Relaxed crystal structures

Ba3Sr4O7 (Immm), relaxed in r2SCAN+rVV10:
{"group": "Immm", "cell": {"a": 3.748, "b": 5.317, "c": 26.362}, "sites": [["Ba", "2a", 0, 0, 0], ["Ba", "4i", 0, 0, 0.1453], ["Sr", "4i", 0, 0, 0.2854], ["Sr", "4i", 0, 0, 0.4283], ["O", "2d", 0.5, 0, 0.5], ["O", "4j", 0.5, 0, 0.0736], ["O", "4j", 0.5, 0, 0.2222], ["O", "4j", 0.5, 0, 0.3597]]}

Ba3SiO (Pnma), relaxed in r2SCAN+rVV10:
{"group": "Pnma", "cell": {"a": 7.577, "b": 10.697, "c": 7.505}, "sites": [["Ba", "4c", 0.0153, 0.25, 0.0731], ["Ba", "8d", 0.2161, 0.0377, 0.7152], ["Si", "4c", 0.4697, 0.25, 0.9896], ["O", "4a", 0, 0, 0]]}

SnWO4 (Pnna), relaxed in r2SCAN+rVV10:
{"group": "Pnna", "cell": {"a": 5.585, "b": 11.685, "c": 4.981}, "sites": [["Sn", "4c", 0.25, 0, 0.2196], ["W", "4d", 0.6588, 0.25, 0.25], ["O", "8e", 0.0966, 0.1046, 0.9014], ["O", "8e", 0.1302, 0.7023, 1.0003]]}

Ba3Sr4O7 (R-3m), relaxed in r2SCAN+rVV10:
{"group": "R-3m", "cell": {"a": 3.741, "c": 64.614}, "sites": [["Ba", "3a", 0, 0, 0], ["Ba", "6c", 0, 0, 0.4294], ["Sr", "6c", 0, 0, 0.7147], ["Sr", "6c", 0, 0, 0.1442], ["O", "6c", 0, 0, 0.3589], ["O", "6c", 0, 0, 0.0705], ["O", "6c", 0, 0, 0.7883], ["O", "3b", 0, 0, 0.5]]}
